Relaxed structures from a DFT study of an adatom of Ru on free-standing monolayer 2H-WS2

They can include metastable forms and reference structures, such as a clean host or a free molecule. Learned potentials proposed many of the starting structures, and made any amorphous part.

A slab (RuS72W36, charge +2, net moment 2 μB), relaxed in r2SCAN+rVV10:
109
Lattice="19.0199 0 0 -9.5099 16.4717 0 0 0 19" pbc="T T F"
S 9.51 1.832 7.249
S 7.926 4.575 7.248
S 11.095 4.575 7.248
S -3.171 7.32 7.25
S 3.173 7.32 7.25
S 6.342 7.319 7.249
S 9.511 7.321 7.248
S 12.679 7.319 7.249
S -4.756 10.065 7.25
S -1.585 10.065 7.248
S 1.586 10.065 7.248
S 4.757 10.065 7.25
S 0.001 12.812 7.248
S -1.584 15.557 7.25
S 1.585 15.557 7.25
S 0.001 1.831 7.29
S 3.172 1.83 7.266
S 6.339 1.831 7.255
S 12.682 1.832 7.255
S 15.849 1.83 7.265
S -1.585 4.575 7.263
S 1.587 4.575 7.263
S 4.757 4.573 7.255
S 14.264 4.573 7.255
S 0.001 7.318 7.252
S 7.929 10.066 7.255
S 11.093 10.066 7.255
S -6.339 12.809 7.263
S -3.172 12.812 7.252
S 3.174 12.812 7.252
S 6.341 12.809 7.263
S 9.511 12.811 7.266
S -7.924 15.556 7.29
S -4.754 15.558 7.263
S 4.755 15.558 7.263
S 7.925 15.555 7.29
W 0 0.002 8.84
W 3.186 0.007 8.837
W 6.349 0.001 8.817
W 9.511 0.003 8.81
W 12.672 0.001 8.817
W 15.834 0.007 8.836
W 4.76 2.749 8.824
W 7.926 2.746 8.812
W 11.095 2.746 8.812
W 14.261 2.749 8.824
W 1.603 2.755 8.837
W 17.418 2.755 8.836
W -3.174 5.495 8.817
W 0.001 5.496 8.822
W 3.175 5.495 8.817
W 6.345 5.49 8.812
W 9.511 5.492 8.81
W 12.676 5.49 8.812
W -4.756 8.236 8.811
W -1.587 8.236 8.811
W 1.588 8.236 8.811
W 4.758 8.236 8.811
W 7.925 8.232 8.812
W 11.096 8.232 8.812
W -3.168 10.979 8.811
W 0.001 10.983 8.808
W 3.169 10.979 8.811
W 6.34 10.973 8.817
W 9.511 10.978 8.824
W 12.681 10.973 8.817
W -4.751 13.725 8.822
W -1.585 13.726 8.811
W 1.586 13.726 8.811
W 4.752 13.725 8.822
W 7.923 13.706 8.837
W 11.098 13.706 8.837
S 3.185 1.837 10.397
S 6.35 1.832 10.379
S 9.511 1.831 10.373
S 12.671 1.832 10.379
S 15.836 1.837 10.397
S 0 1.885 10.397
S -1.593 4.597 10.386
S 1.595 4.597 10.386
S 4.763 4.583 10.379
S 7.929 4.576 10.373
S 11.093 4.576 10.373
S 14.259 4.583 10.379
S -3.172 7.327 10.375
S 0.001 7.33 10.376
S 3.174 7.327 10.375
S 6.341 7.32 10.373
S 9.511 7.318 10.373
S 12.68 7.32 10.374
S -4.75 10.061 10.375
S -1.583 10.066 10.371
S 1.584 10.066 10.371
S 4.751 10.061 10.375
S 7.923 10.056 10.379
S 11.098 10.056 10.379
S -6.324 12.791 10.387
S -3.162 12.806 10.376
S 0.001 12.81 10.371
S 3.164 12.806 10.376
S 6.325 12.791 10.386
S 9.511 12.796 10.397
S -7.876 15.527 10.398
S 7.876 15.527 10.398
S -4.73 15.553 10.386
S -1.577 15.555 10.375
S 1.578 15.555 10.375
S 4.731 15.553 10.386
Ru -0.001 -0.001 11.752

A slab (RuS72W36, charge +2, net moment 4 μB), relaxed in r2SCAN+rVV10:
109
Lattice="19.0199 0 0 -9.5099 16.4717 0 0 0 19" pbc="T T F"
S 3.175 1.829 7.245
S 6.337 1.83 7.235
S 9.51 1.834 7.23
S 12.684 1.831 7.236
S 15.847 1.829 7.245
S -1.584 4.574 7.244
S 1.585 4.574 7.244
S 4.756 4.576 7.237
S 7.928 4.574 7.23
S 11.093 4.573 7.23
S 14.265 4.576 7.237
S -3.173 7.318 7.231
S 0 7.32 7.235
S 3.174 7.319 7.231
S 6.34 7.318 7.231
S 9.51 7.323 7.23
S 12.681 7.318 7.231
S -4.756 10.067 7.232
S -1.582 10.064 7.229
S 1.584 10.064 7.23
S 4.757 10.067 7.232
S 7.93 10.064 7.237
S 11.091 10.064 7.237
S -6.34 12.808 7.245
S -3.175 12.811 7.234
S 0.001 12.815 7.228
S 3.176 12.811 7.234
S 6.342 12.807 7.245
S 9.51 12.812 7.247
S -4.755 15.561 7.242
S -1.582 15.556 7.231
S 1.583 15.556 7.232
S 4.756 15.561 7.243
S 0 1.834 7.268
S -7.926 15.552 7.266
S 7.927 15.553 7.266
W 0.001 0.001 8.814
W 3.181 0.006 8.816
W 6.349 -0.001 8.8
W 9.511 0.006 8.795
W 12.672 0 8.8
W 15.84 0.006 8.817
W 7.923 2.744 8.796
W 11.098 2.744 8.796
W 1.604 2.751 8.819
W 4.761 2.751 8.807
W 14.261 2.75 8.808
W 17.416 2.752 8.82
W -3.171 5.494 8.801
W 0 5.497 8.805
W 3.172 5.493 8.801
W 6.347 5.488 8.797
W 9.511 5.495 8.794
W 12.673 5.488 8.797
W -4.755 8.239 8.795
W -1.59 8.234 8.796
W 1.591 8.234 8.796
W 4.757 8.239 8.795
W 7.922 8.23 8.797
W 11.098 8.23 8.797
W -3.164 10.977 8.795
W 0.001 10.986 8.793
W 3.166 10.977 8.796
W 6.344 10.971 8.802
W 9.511 10.98 8.809
W 12.678 10.971 8.801
W -4.753 13.729 8.805
W -1.587 13.724 8.794
W 1.588 13.724 8.795
W 4.754 13.73 8.805
W 7.923 13.708 8.821
W 11.098 13.707 8.821
S 3.187 1.835 10.38
S 6.348 1.83 10.365
S 9.51 1.834 10.36
S 12.673 1.83 10.366
S 15.835 1.835 10.381
S 0 1.882 10.382
S -1.591 4.594 10.372
S 1.592 4.593 10.372
S 4.762 4.585 10.365
S 7.931 4.575 10.36
S 11.09 4.574 10.36
S 14.259 4.585 10.366
S -3.174 7.325 10.362
S 0 7.331 10.362
S 3.175 7.325 10.362
S 6.339 7.318 10.36
S 9.51 7.319 10.361
S 12.682 7.318 10.36
S -4.75 10.063 10.361
S -1.58 10.066 10.358
S 1.582 10.065 10.358
S 4.751 10.063 10.361
S 7.925 10.054 10.366
S 11.096 10.054 10.366
S -6.324 12.792 10.372
S -3.166 12.806 10.362
S 0 12.813 10.358
S 3.167 12.807 10.362
S 6.325 12.793 10.372
S 9.51 12.797 10.382
S -7.884 15.531 10.387
S 7.886 15.532 10.388
S -4.734 15.556 10.371
S -1.576 15.554 10.36
S 1.577 15.554 10.36
S 4.735 15.557 10.371
Ru 0.003 0.01 11.772

A slab (RuS72W36, charge +1, net moment 3 μB), relaxed in r2SCAN+rVV10:
109
Lattice="19.0199 0 0 -9.5099 16.4717 0 0 0 19" pbc="T T F"
S 9.511 1.831 7.244
S 12.683 1.832 7.25
S 7.926 4.575 7.244
S 11.095 4.575 7.244
S 14.264 4.574 7.25
S -3.171 7.321 7.246
S 0 7.319 7.249
S 3.171 7.32 7.246
S 6.341 7.319 7.245
S 9.51 7.319 7.244
S 12.679 7.32 7.245
S -4.756 10.065 7.246
S -1.585 10.066 7.244
S 1.586 10.066 7.244
S 4.755 10.065 7.246
S -3.171 12.813 7.249
S 0.001 12.812 7.244
S 3.173 12.813 7.248
S -1.583 15.557 7.246
S 1.586 15.558 7.245
S 0.002 1.833 7.277
S 3.174 1.831 7.258
S 6.34 1.831 7.25
S 15.849 1.832 7.256
S -1.586 4.577 7.256
S 1.587 4.576 7.257
S 4.756 4.573 7.251
S 7.926 10.064 7.25
S 11.093 10.065 7.25
S -6.339 12.808 7.256
S 6.34 12.809 7.255
S 9.51 12.807 7.256
S -7.921 15.554 7.277
S -4.752 15.557 7.257
S 4.755 15.557 7.255
S 7.924 15.555 7.276
W 0.001 -0.001 8.823
W 3.186 0.009 8.83
W 6.348 0.001 8.814
W 9.512 0.001 8.808
W 12.676 0.001 8.813
W 15.837 0.009 8.828
W 4.761 2.747 8.82
W 7.928 2.746 8.81
W 11.094 2.747 8.809
W 14.262 2.748 8.819
W 1.602 2.753 8.829
W 17.42 2.754 8.828
W -3.174 5.496 8.813
W 0 5.494 8.818
W 3.175 5.495 8.814
W 6.343 5.49 8.81
W 9.51 5.49 8.808
W 12.678 5.491 8.809
W -4.756 8.235 8.808
W -1.586 8.237 8.809
W 1.586 8.237 8.809
W 4.756 8.235 8.809
W 7.925 8.232 8.81
W 11.094 8.232 8.81
W -3.17 10.98 8.809
W 0 10.981 8.807
W 3.17 10.98 8.809
W 6.338 10.974 8.813
W 9.509 10.975 8.819
W 12.681 10.974 8.813
W -4.752 13.724 8.818
W -1.583 13.726 8.809
W 1.585 13.727 8.808
W 4.753 13.725 8.817
W 7.926 13.708 8.828
W 11.095 13.707 8.828
S 3.184 1.837 10.392
S 6.351 1.832 10.378
S 9.512 1.831 10.372
S 12.673 1.832 10.376
S 15.839 1.837 10.391
S 0.001 1.881 10.391
S -1.593 4.595 10.382
S 1.593 4.594 10.383
S 4.762 4.582 10.378
S 7.928 4.576 10.372
S 11.093 4.576 10.372
S 14.259 4.582 10.377
S -3.172 7.327 10.374
S 0 7.328 10.375
S 3.172 7.326 10.374
S 6.34 7.319 10.372
S 9.51 7.317 10.372
S 12.679 7.32 10.372
S -4.751 10.062 10.374
S -1.584 10.067 10.372
S 1.584 10.067 10.371
S 4.751 10.061 10.373
S 7.921 10.056 10.377
S 11.097 10.056 10.377
S -6.328 12.794 10.382
S -3.163 12.808 10.375
S 0.001 12.81 10.371
S 3.165 12.808 10.374
S 6.328 12.795 10.382
S 9.51 12.796 10.391
S -7.881 15.53 10.391
S 7.882 15.531 10.39
S -4.733 15.553 10.383
S -1.578 15.555 10.374
S 1.581 15.556 10.373
S 4.737 15.554 10.382
Ru -0.001 -0.001 11.756

A slab (RuS72W36, charge +1, net moment 1 μB), relaxed in r2SCAN+rVV10:
109
Lattice="19.0199 0 0 -9.5099 16.4717 0 0 0 19" pbc="T T F"
S 0 1.825 7.326
S 3.172 1.831 7.296
S 6.339 1.831 7.286
S 9.511 1.831 7.28
S 12.682 1.831 7.287
S 15.848 1.83 7.297
S -1.585 4.575 7.295
S 1.586 4.575 7.294
S 4.757 4.573 7.286
S 7.926 4.575 7.279
S 11.095 4.575 7.28
S 14.264 4.573 7.287
S -3.17 7.32 7.281
S 0.001 7.318 7.284
S 3.172 7.321 7.281
S 6.342 7.32 7.28
S 9.511 7.32 7.279
S 12.679 7.319 7.28
S -4.755 10.065 7.281
S -1.585 10.065 7.28
S 1.586 10.066 7.28
S 4.756 10.065 7.281
S 7.928 10.066 7.287
S 11.093 10.066 7.287
S -6.34 12.81 7.295
S -3.172 12.812 7.285
S 0.001 12.811 7.28
S 3.173 12.812 7.285
S 6.341 12.81 7.296
S 9.51 12.809 7.297
S -7.929 15.559 7.326
S -4.754 15.557 7.295
S -1.584 15.557 7.281
S 1.585 15.557 7.282
S 4.755 15.557 7.296
S 7.929 15.558 7.327
W 6.348 0.001 8.849
W 9.51 0.001 8.844
W 7.928 2.747 8.845
W 11.093 2.747 8.845
W -3.175 5.496 8.85
W 3.176 5.496 8.849
W 6.344 5.491 8.845
W 9.511 5.49 8.843
W 12.677 5.491 8.845
W -4.756 8.235 8.844
W -1.585 8.237 8.844
W 1.587 8.237 8.844
W 4.757 8.235 8.844
W 7.926 8.233 8.845
W 11.095 8.232 8.845
W -6.337 10.973 8.85
W -3.169 10.979 8.845
W 0 10.981 8.843
W 3.17 10.979 8.845
W -1.583 13.726 8.845
W 1.584 13.726 8.845
W 0.001 0 8.883
W 3.187 0.012 8.869
W 12.672 0.001 8.851
W 15.834 0.012 8.87
W 4.76 2.748 8.857
W 14.261 2.747 8.858
W 1.604 2.753 8.869
W 17.417 2.753 8.869
W 0.001 5.495 8.855
W 6.338 10.973 8.85
W 9.511 10.975 8.858
W -4.751 13.724 8.856
W 4.752 13.724 8.857
W 7.928 13.706 8.87
W 11.093 13.706 8.87
S 3.185 1.839 10.432
S 6.351 1.832 10.413
S 9.51 1.831 10.408
S 12.669 1.832 10.414
S 15.836 1.838 10.433
S 0.001 1.898 10.444
S -1.594 4.597 10.42
S 1.596 4.597 10.419
S 4.763 4.583 10.413
S 7.928 4.577 10.408
S 11.093 4.577 10.408
S 14.258 4.583 10.414
S -3.172 7.327 10.41
S 0.001 7.329 10.411
S 3.173 7.327 10.409
S 6.341 7.32 10.408
S 9.511 7.317 10.408
S 12.68 7.32 10.408
S -4.75 10.06 10.41
S -1.583 10.066 10.407
S 1.584 10.066 10.407
S 4.751 10.06 10.41
S 7.922 10.055 10.414
S 11.099 10.055 10.414
S -6.325 12.791 10.42
S -3.162 12.806 10.411
S 0 12.809 10.407
S 3.163 12.806 10.412
S 6.326 12.791 10.421
S 9.511 12.794 10.433
S -7.865 15.523 10.444
S 7.867 15.523 10.445
S -4.73 15.554 10.419
S -1.578 15.555 10.41
S 1.578 15.555 10.41
S 4.731 15.554 10.421
Ru 0.001 0.001 11.721

A slab (RuS72W36, net moment 2 μB), relaxed in r2SCAN+rVV10:
109
Lattice="19.0199 0 0 -9.5099 16.4717 0 0 0 19" pbc="T T F"
S 3.169 1.828 7.338
S 6.336 1.831 7.321
S 9.511 1.83 7.313
S 12.685 1.831 7.32
S 15.852 1.829 7.337
S -1.582 4.565 7.332
S 1.582 4.564 7.332
S 4.754 4.57 7.321
S 7.925 4.574 7.313
S 11.096 4.575 7.312
S 14.266 4.571 7.32
S -3.169 7.319 7.313
S 0 7.313 7.318
S 3.169 7.318 7.314
S 6.341 7.319 7.313
S 9.51 7.32 7.312
S 12.679 7.32 7.312
S -4.756 10.067 7.313
S -1.585 10.065 7.312
S 1.586 10.065 7.312
S 4.756 10.067 7.313
S 7.928 10.068 7.32
S 11.092 10.068 7.32
S -6.346 12.818 7.332
S -3.175 12.814 7.318
S 0.001 12.811 7.312
S 3.176 12.814 7.318
S 6.347 12.818 7.332
S 9.51 12.812 7.337
S -4.764 15.559 7.332
S -1.586 15.556 7.313
S 1.588 15.556 7.313
S 4.766 15.559 7.332
S 0.001 1.796 7.39
S -7.953 15.572 7.39
S 7.953 15.572 7.39
W 3.182 0.017 8.912
W 6.346 0 8.882
W 9.511 -0.001 8.875
W 12.675 0 8.882
W 15.84 0.017 8.912
W 1.606 2.745 8.913
W 4.759 2.747 8.894
W 7.927 2.746 8.877
W 11.094 2.746 8.877
W 14.262 2.747 8.893
W 17.415 2.746 8.912
W -3.173 5.495 8.881
W 0 5.49 8.892
W 3.174 5.494 8.882
W 6.342 5.491 8.877
W 9.51 5.49 8.874
W 12.678 5.491 8.877
W -4.755 8.235 8.874
W -1.585 8.236 8.876
W 1.585 8.236 8.876
W 4.755 8.235 8.875
W 7.925 8.233 8.877
W 11.095 8.233 8.877
W -6.338 10.975 8.881
W -3.169 10.98 8.876
W 0 10.981 8.874
W 3.169 10.98 8.876
W 6.338 10.975 8.882
W 9.51 10.976 8.893
W -4.754 13.725 8.891
W -1.584 13.726 8.876
W 1.585 13.726 8.876
W 4.755 13.726 8.892
W 7.934 13.707 8.912
W 11.086 13.707 8.911
W -9.51 16.47 8.973
S 6.351 1.831 10.447
S 9.511 1.829 10.438
S 12.67 1.831 10.446
S 4.762 4.583 10.447
S 7.928 4.576 10.439
S 11.093 4.576 10.439
S 14.259 4.584 10.446
S -3.172 7.326 10.44
S 0 7.328 10.443
S 3.172 7.326 10.44
S 6.34 7.32 10.438
S 9.51 7.317 10.438
S 12.68 7.32 10.438
S -4.75 10.061 10.44
S -1.583 10.066 10.438
S 1.584 10.066 10.438
S 4.751 10.061 10.44
S 7.921 10.055 10.446
S 11.099 10.055 10.446
S -3.163 12.807 10.443
S 0.001 12.809 10.438
S 3.164 12.807 10.443
S -1.578 15.555 10.44
S 1.58 15.555 10.44
S 3.186 1.838 10.477
S 15.835 1.839 10.476
S 0 1.948 10.549
S -1.597 4.595 10.455
S 1.597 4.595 10.456
S -6.328 12.79 10.455
S 6.329 12.79 10.455
S 9.51 12.793 10.476
S -7.823 15.496 10.547
S 7.823 15.496 10.548
S -4.731 15.556 10.456
S 4.732 15.556 10.455
Ru 0.001 -0.001 11.688

A slab (RuS72W36, charge +2, net moment 2 μB), relaxed in HSE06:
109
Lattice="18.9535 0 0 -9.4768 16.4142 0 0 0 19" pbc="T T F"
S -0.001 1.827 7.232
S 3.164 1.824 7.211
S 6.317 1.822 7.199
S 9.477 1.827 7.194
S 12.642 1.825 7.199
S 15.794 1.822 7.21
S -1.577 4.558 7.208
S 1.58 4.555 7.207
S 4.738 4.559 7.2
S 7.902 4.559 7.193
S 11.056 4.556 7.193
S 14.214 4.56 7.2
S -3.161 7.292 7.195
S -0.001 7.294 7.198
S 3.163 7.294 7.195
S 6.318 7.291 7.193
S 9.475 7.297 7.193
S 12.638 7.295 7.193
S -4.741 10.033 7.195
S -1.576 10.031 7.194
S 1.579 10.028 7.193
S 4.738 10.033 7.195
S 7.902 10.032 7.199
S 11.053 10.029 7.2
S -6.316 12.767 7.208
S -3.162 12.766 7.198
S -0.001 12.77 7.193
S 3.165 12.768 7.197
S 6.319 12.763 7.208
S 9.476 12.767 7.21
S -7.896 15.498 7.232
S -4.74 15.506 7.207
S -1.576 15.504 7.196
S 1.581 15.5 7.195
S 4.74 15.506 7.208
S 7.9 15.501 7.23
W 0.002 0.002 8.778
W 3.171 0.008 8.779
W 9.48 0.004 8.754
W 12.629 0.001 8.76
W 15.785 0.006 8.779
W 1.597 2.74 8.779
W 4.746 2.74 8.766
W 7.897 2.736 8.755
W 11.059 2.734 8.755
W 14.214 2.74 8.766
W 17.357 2.743 8.78
W -3.159 5.473 8.76
W 0.003 5.477 8.765
W 3.159 5.474 8.76
W 6.323 5.469 8.755
W 9.479 5.475 8.752
W 12.63 5.472 8.755
W -4.737 8.21 8.754
W -1.584 8.207 8.755
W 1.583 8.205 8.755
W 4.741 8.21 8.754
W 7.895 8.204 8.755
W 11.058 8.201 8.755
W -3.157 10.939 8.755
W 0.002 10.947 8.752
W 3.155 10.942 8.754
W 6.319 10.934 8.76
W 9.478 10.941 8.766
W 12.635 10.937 8.76
W -4.733 13.68 8.765
W -1.581 13.678 8.755
W 1.582 13.675 8.754
W 4.737 13.679 8.764
W 7.897 13.662 8.778
W 11.057 13.659 8.779
W -3.152 16.413 8.76
S 3.178 1.832 10.336
S 6.328 1.823 10.32
S 9.477 1.827 10.314
S 12.631 1.826 10.32
S 15.78 1.829 10.336
S -0.001 1.871 10.338
S -1.584 4.579 10.327
S 1.587 4.575 10.328
S 4.744 4.568 10.32
S 7.904 4.561 10.314
S 11.054 4.558 10.314
S 14.208 4.569 10.319
S -3.162 7.298 10.317
S -0.001 7.305 10.317
S 3.164 7.301 10.316
S 6.318 7.292 10.314
S 9.475 7.294 10.314
S 12.639 7.295 10.314
S -4.736 10.029 10.317
S -1.574 10.032 10.313
S 1.578 10.029 10.313
S 4.733 10.029 10.316
S 7.897 10.021 10.32
S 11.058 10.018 10.32
S 6.305 12.748 10.326
S -6.302 12.751 10.327
S -3.153 12.76 10.317
S -0.001 12.768 10.314
S 3.156 12.763 10.318
S 9.475 12.752 10.337
S -7.858 15.476 10.338
S -4.719 15.501 10.327
S -1.57 15.501 10.316
S 1.574 15.498 10.316
S 4.719 15.501 10.326
S 7.862 15.479 10.338
Ru 0.003 0.004 11.807

A slab (RuS72W36, charge -1, net moment 1 μB), relaxed in r2SCAN+rVV10:
109
Lattice="19.0199 0 0 -9.5099 16.4717 0 0 0 19" pbc="T T F"
S 0.001 1.79 7.421
S 3.173 1.832 7.369
S 6.339 1.831 7.357
S 9.51 1.831 7.352
S 12.681 1.831 7.358
S 15.847 1.831 7.371
S -1.582 4.559 7.37
S 1.582 4.561 7.369
S 4.755 4.574 7.36
S 7.925 4.579 7.355
S 11.095 4.579 7.355
S 14.265 4.573 7.361
S -3.169 7.316 7.356
S 0 7.308 7.36
S 3.168 7.317 7.356
S 6.341 7.325 7.357
S 9.51 7.329 7.358
S 12.678 7.325 7.357
S -4.754 10.066 7.355
S -1.585 10.06 7.353
S 1.583 10.06 7.353
S 4.753 10.067 7.355
S 7.929 10.079 7.365
S 11.09 10.079 7.364
S -6.341 12.819 7.367
S -3.17 12.809 7.354
S -0.001 12.806 7.35
S 3.169 12.809 7.354
S 6.339 12.819 7.367
S 9.509 12.83 7.382
S -7.936 15.575 7.405
S -4.753 15.554 7.359
S -1.584 15.553 7.35
S 1.583 15.553 7.351
S 4.753 15.553 7.361
S 7.934 15.574 7.404
W 3.193 0.011 8.936
W 15.827 0.008 8.938
W 1.609 2.735 8.94
W 4.762 2.746 8.928
W 7.927 2.746 8.916
W 11.093 2.746 8.916
W 14.258 2.745 8.929
W 17.412 2.734 8.942
W -3.171 5.49 8.922
W 0 5.483 8.93
W 3.171 5.491 8.921
W 6.342 5.494 8.918
W 9.51 5.495 8.917
W 12.678 5.494 8.919
W -4.753 8.236 8.918
W -1.585 8.232 8.918
W 1.584 8.232 8.918
W 4.753 8.236 8.917
W 7.925 8.242 8.921
W 11.095 8.242 8.921
W -6.334 10.981 8.922
W -3.166 10.978 8.916
W -0.001 10.977 8.915
W 3.165 10.978 8.916
W 6.333 10.981 8.922
W 9.51 10.993 8.935
W -7.913 13.732 8.949
W -4.747 13.724 8.925
W -1.582 13.722 8.914
W 1.581 13.722 8.914
W 4.745 13.723 8.926
W 7.911 13.733 8.949
W -3.162 16.469 8.917
W 0 16.469 8.913
W 3.161 16.469 8.918
W 9.508 16.437 8.975
S 3.187 1.83 10.506
S 6.35 1.829 10.482
S 9.51 1.828 10.477
S 12.669 1.828 10.483
S 15.833 1.829 10.506
S -1.594 4.579 10.491
S 1.595 4.579 10.491
S 4.76 4.581 10.484
S 7.927 4.578 10.479
S 11.093 4.577 10.479
S 14.26 4.58 10.485
S -3.17 7.321 10.482
S 0 7.319 10.483
S 3.17 7.322 10.482
S 6.339 7.324 10.48
S 9.51 7.325 10.481
S 12.68 7.324 10.481
S -4.749 10.063 10.481
S -1.583 10.063 10.48
S 1.582 10.063 10.48
S 4.748 10.063 10.481
S 7.921 10.07 10.487
S 11.098 10.07 10.487
S -6.324 12.801 10.493
S -3.161 12.806 10.481
S -0.001 12.807 10.477
S 3.159 12.806 10.481
S 6.322 12.8 10.494
S 9.509 12.825 10.507
S -4.731 15.555 10.49
S -1.579 15.553 10.477
S 1.578 15.552 10.477
S 4.73 15.553 10.491
S 0.002 1.916 10.602
S -7.809 15.515 10.603
S 7.809 15.513 10.605
Ru 9.509 16.415 11.65

A slab (RuS72W36, charge -1, net moment 3 μB), relaxed in r2SCAN+rVV10:
109
Lattice="19.0199 0 0 -9.5099 16.4717 0 0 0 19" pbc="T T F"
S 3.167 1.828 7.342
S 6.336 1.83 7.322
S 9.51 1.831 7.316
S 12.684 1.83 7.322
S 15.853 1.827 7.342
S -1.583 4.564 7.335
S 1.583 4.564 7.335
S 4.754 4.571 7.322
S 7.924 4.574 7.315
S 11.096 4.574 7.315
S 14.266 4.57 7.322
S -3.169 7.317 7.315
S 0 7.314 7.321
S 3.169 7.318 7.315
S 6.341 7.319 7.315
S 9.51 7.321 7.315
S 12.678 7.319 7.316
S -4.757 10.067 7.315
S -1.586 10.064 7.314
S 1.586 10.065 7.314
S 4.756 10.067 7.315
S 7.928 10.068 7.322
S 11.092 10.068 7.322
S -6.348 12.817 7.335
S -3.175 12.813 7.321
S 0 12.812 7.314
S 3.175 12.813 7.321
S 6.348 12.817 7.335
S 9.51 12.815 7.342
S -4.765 15.559 7.334
S -1.588 15.556 7.315
S 1.587 15.556 7.315
S 4.764 15.559 7.335
S 0 1.798 7.389
S -7.952 15.572 7.389
S 7.952 15.572 7.389
W 3.179 0.013 8.912
W 6.346 0.001 8.882
W 12.673 0.001 8.882
W 15.84 0.013 8.913
W 1.601 2.746 8.913
W 4.761 2.748 8.893
W 7.924 2.746 8.877
W 11.095 2.746 8.877
W 14.258 2.748 8.893
W 17.418 2.746 8.913
W 0 5.489 8.891
W 3.174 5.494 8.882
W 6.341 5.489 8.877
W 9.51 5.49 8.874
W 12.679 5.488 8.877
W 15.845 5.494 8.882
W -4.754 8.236 8.874
W -1.587 8.236 8.876
W 1.587 8.236 8.876
W 4.753 8.236 8.874
W 7.926 8.235 8.877
W 11.093 8.235 8.877
W -3.17 10.978 8.876
W 0 10.98 8.873
W 3.17 10.978 8.876
W 6.338 10.974 8.882
W 9.51 10.973 8.893
W 12.681 10.974 8.882
W -4.756 13.726 8.891
W -1.583 13.727 8.876
W 1.583 13.727 8.876
W 4.755 13.726 8.891
W 7.932 13.711 8.913
W 11.088 13.711 8.913
W 0 16.469 8.874
W 0 -0.001 8.967
S 6.35 1.83 10.444
S 9.51 1.83 10.435
S 12.669 1.83 10.444
S 4.761 4.584 10.444
S 7.927 4.576 10.436
S 11.093 4.576 10.436
S 14.258 4.583 10.444
S -3.172 7.326 10.437
S 0 7.328 10.439
S 3.171 7.326 10.437
S 6.34 7.32 10.435
S 9.51 7.318 10.436
S 12.679 7.319 10.435
S -4.751 10.061 10.437
S -1.585 10.065 10.435
S 1.584 10.066 10.435
S 4.75 10.061 10.438
S 7.92 10.056 10.444
S 11.099 10.056 10.444
S -3.163 12.806 10.439
S -0.001 12.809 10.435
S 3.162 12.806 10.439
S -1.58 15.554 10.437
S 1.579 15.554 10.438
S 3.183 1.837 10.473
S 15.837 1.837 10.473
S 0 1.946 10.546
S -1.598 4.595 10.453
S 1.598 4.595 10.453
S -6.329 12.789 10.453
S 6.328 12.789 10.453
S 9.51 12.796 10.473
S -7.823 15.497 10.546
S 7.824 15.497 10.546
S -4.731 15.557 10.453
S 4.73 15.556 10.453
Ru 0.001 -0.001 11.686

A slab (RuS72W36, charge -1, net moment 1 μB), relaxed in HSE06:
109
Lattice="18.9535 0 0 -9.4768 16.4142 0 0 0 19" pbc="T T F"
S 0 1.781 7.423
S 3.162 1.825 7.372
S 6.317 1.826 7.357
S 9.477 1.826 7.352
S 12.637 1.826 7.357
S 15.792 1.826 7.371
S -1.577 4.545 7.369
S 1.577 4.544 7.369
S 4.739 4.558 7.36
S 7.898 4.564 7.355
S 11.056 4.564 7.355
S 14.215 4.558 7.36
S -3.158 7.292 7.355
S 0 7.284 7.359
S 3.158 7.292 7.355
S 6.32 7.3 7.357
S 9.477 7.304 7.358
S 12.634 7.3 7.356
S -4.738 10.033 7.355
S -1.578 10.026 7.353
S 1.579 10.026 7.353
S 4.739 10.033 7.356
S 7.903 10.045 7.365
S 11.051 10.045 7.365
S -6.319 12.776 7.368
S -3.159 12.766 7.355
S 0 12.763 7.35
S 3.16 12.766 7.355
S 6.32 12.776 7.369
S 9.477 12.786 7.385
S -7.912 15.522 7.41
S -4.738 15.5 7.361
S -1.578 15.5 7.351
S 1.579 15.5 7.351
S 4.739 15.501 7.361
S 7.912 15.522 7.411
W 3.182 0.008 8.934
W 9.477 -0.001 8.908
W 12.628 -0.002 8.913
W 15.772 0.01 8.934
W 1.603 2.726 8.936
W 4.745 2.737 8.924
W 7.9 2.738 8.911
W 11.054 2.738 8.911
W 14.208 2.738 8.924
W 17.35 2.727 8.936
W -3.16 5.473 8.916
W 0 5.464 8.925
W 3.16 5.473 8.917
W 6.32 5.475 8.914
W 9.477 5.476 8.912
W 12.634 5.475 8.914
W -4.736 8.208 8.912
W -1.578 8.204 8.913
W 1.579 8.204 8.913
W 4.737 8.208 8.913
W 7.897 8.214 8.916
W 11.056 8.213 8.916
W -6.312 10.944 8.918
W -3.155 10.941 8.911
W 0 10.939 8.91
W 3.156 10.941 8.912
W 6.313 10.944 8.918
W 9.477 10.953 8.931
W -7.884 13.683 8.947
W -4.73 13.677 8.921
W -1.576 13.676 8.909
W 1.577 13.676 8.909
W 4.731 13.677 8.922
W 7.886 13.684 8.948
W -3.151 16.412 8.913
W 9.478 16.382 8.984
S 3.176 1.824 10.496
S 6.328 1.823 10.473
S 9.477 1.823 10.467
S 12.625 1.823 10.473
S 15.777 1.825 10.496
S -1.588 4.564 10.481
S 1.589 4.564 10.481
S 4.743 4.565 10.475
S 7.899 4.562 10.469
S 11.054 4.562 10.469
S 14.21 4.566 10.475
S -3.159 7.297 10.472
S 0 7.295 10.473
S 3.159 7.297 10.472
S 6.318 7.299 10.471
S 9.477 7.299 10.472
S 12.636 7.299 10.471
S -4.732 10.029 10.472
S -1.577 10.029 10.469
S 1.577 10.029 10.469
S 4.732 10.029 10.472
S 7.894 10.034 10.479
S 11.06 10.034 10.478
S -6.3 12.756 10.485
S -3.149 12.763 10.472
S 0 12.763 10.467
S 3.15 12.763 10.472
S 6.301 12.756 10.486
S 9.477 12.778 10.5
S -4.714 15.5 10.482
S -1.573 15.499 10.468
S 1.573 15.5 10.468
S 4.715 15.501 10.482
S 0 1.907 10.583
S -7.778 15.456 10.597
S 7.78 15.458 10.597
Ru 9.48 16.348 11.65
